Relaxed point defects in La3SiO2N3 (Fmm2)

Each is one defect in a periodic cell, named by the atoms that it adds and removes. Nearby atoms may have rearranged, and its site needn't be the most stable one. Unless it was free, the lattice is the bulk crystal's, which may come from another functional.

Si in place of one La atom (La23N24O16Si9, charge +1), relaxed in r2SCAN:
72
Lattice="9.7009 0 0 0 11.1244 0 4.8505 5.5622 9.5548" pbc="T T T"
O 9.287 3.827 0.395
O 9.675 7.276 0.414
O 4.916 9.416 0.417
O 4.659 1.703 0.479
N 1.375 1.789 1.473
Si 9.547 2.759 1.627
N 6.077 3.941 1.607
N 3.571 7.227 1.596
La 7.885 5.578 1.713
La 1.731 5.922 1.7
Si 4.899 8.312 1.748
N 1.362 9.409 1.699
N 8.352 9.493 1.7
La 3.148 10.983 1.745
La 6.596 11.115 1.718
Si 4.917 2.713 1.821
N 6.252 7.246 1.789
Si 9.663 8.392 1.75
N 8.332 1.7 1.999
N 3.454 3.683 2.124
Si 2.007 2.995 2.49
N 10.282 3.824 2.868
N 9.61 7.224 3.041
N 4.831 9.44 3.049
N 5.228 12.718 3.062
La 4.823 5.515 3.385
La 9.704 11.149 3.377
La 7.262 8.418 4.049
O 7.299 5.288 4.067
O 2.518 5.91 4.093
O 2.363 10.997 4.068
La 7.178 2.726 4.182
La 2.44 8.37 4.204
O 7.391 10.928 4.159
La 9.765 5.551 4.789
La 4.831 11.149 4.799
O 5.001 3.84 5.25
O 4.93 7.269 5.169
O 9.753 9.421 5.156
O 9.516 12.892 5.207
N 11.048 7.208 6.425
N 8.332 7.263 6.412
La 11.453 11.286 6.423
La 12.796 5.436 6.459
La 6.587 5.544 6.459
Si 9.718 8.309 6.457
Si 4.861 8.357 6.504
N 3.46 9.398 6.494
N 6.188 9.46 6.472
La 7.981 11.116 6.507
N 6.26 12.808 6.534
N 8.347 3.92 6.559
Si 4.876 13.866 6.567
Si 9.677 13.946 6.56
N 3.574 12.755 6.697
N 11.025 15.02 6.724
N 4.956 7.247 7.816
N 9.729 9.388 7.799
N 9.645 12.767 7.826
N 4.84 15.024 7.851
La 9.708 5.575 8.122
La 4.828 11.093 8.119
La 7.299 8.314 8.558
La 12.059 8.358 8.637
La 7.321 14.014 8.725
La 12.136 13.838 8.812
O 7.352 5.429 8.882
O 12.083 5.81 8.885
O 12.129 11.249 8.856
O 7.178 10.826 8.971
La 9.701 11.115 9.53
La 4.856 16.654 9.53

N in place of one La atom (La23N25O16Si8, charge -5, atomic moments summing to 0.7 μB), loosely relaxed in r2SCAN:
72
Lattice="9.7009 0 0 0 11.1244 0 4.8505 5.5622 9.5548" pbc="T T T"
La 9.667 11.123 0.148
O 9.303 4.222 0.192
O 9.802 7.179 0.338
O 4.884 9.378 0.37
O 4.705 1.715 0.468
N 1.324 2.06 0.966
N 8.252 9.259 1.443
N 1.368 9.341 1.497
N 6.256 3.825 1.632
La 1.653 5.247 1.639
N 6.161 7.121 1.567
Si 9.691 8.329 1.605
La 7.971 5.528 1.67
N 3.473 7.225 1.707
Si 4.88 8.271 1.685
La 6.626 11.088 1.735
N 8.373 1.609 1.834
Si 4.868 2.788 1.793
N 3.579 3.919 1.917
La 2.852 11.265 1.889
Si 9.884 2.317 2.238
N 9.679 7.24 2.968
N 5.153 9.347 2.982
N 9.699 3.855 3.055
N 4.945 12.767 3.083
N 11.035 12.508 3.155
La 4.857 5.631 3.303
La 2.239 8.204 3.818
La 7.447 8.456 3.883
La 7.332 2.555 4.004
O 2.441 5.504 4.105
O 7.193 5.761 4.126
O 7.24 11.086 4.119
O 2.645 10.402 4.192
La 2.509 2.981 4.316
La 4.886 10.978 4.75
La 9.638 5.539 4.8
O 4.917 3.897 5.176
O 4.573 7.281 5.189
O 9.511 9.303 5.19
O 9.372 12.927 5.315
N 11.026 7.191 6.309
La 11.393 11.013 6.269
N 3.486 12.827 6.315
N 6.174 9.365 6.363
La 8.005 11.115 6.396
N 6.239 12.821 6.438
La 6.535 5.55 6.514
Si 4.782 8.35 6.517
Si 9.708 8.272 6.515
Si 4.871 13.88 6.481
N 10.997 3.853 6.577
N 8.301 4.003 6.588
La 12.775 5.635 6.554
Si 9.574 13.966 6.609
N 8.359 7.193 6.668
N 3.481 9.456 6.758
N 4.868 7.188 7.789
N 9.873 9.432 7.775
N 4.8 14.976 7.812
N 9.546 12.831 7.899
La 4.815 11.176 8.006
La 9.648 5.604 8.195
La 7.227 8.356 8.623
O 12.088 11.41 8.733
La 12.033 13.796 8.781
O 7.318 5.414 8.923
O 12.039 5.794 8.883
La 12.316 8.418 8.931
O 7.212 10.875 8.85
La 7.239 13.974 8.912
La 9.694 11.077 9.515
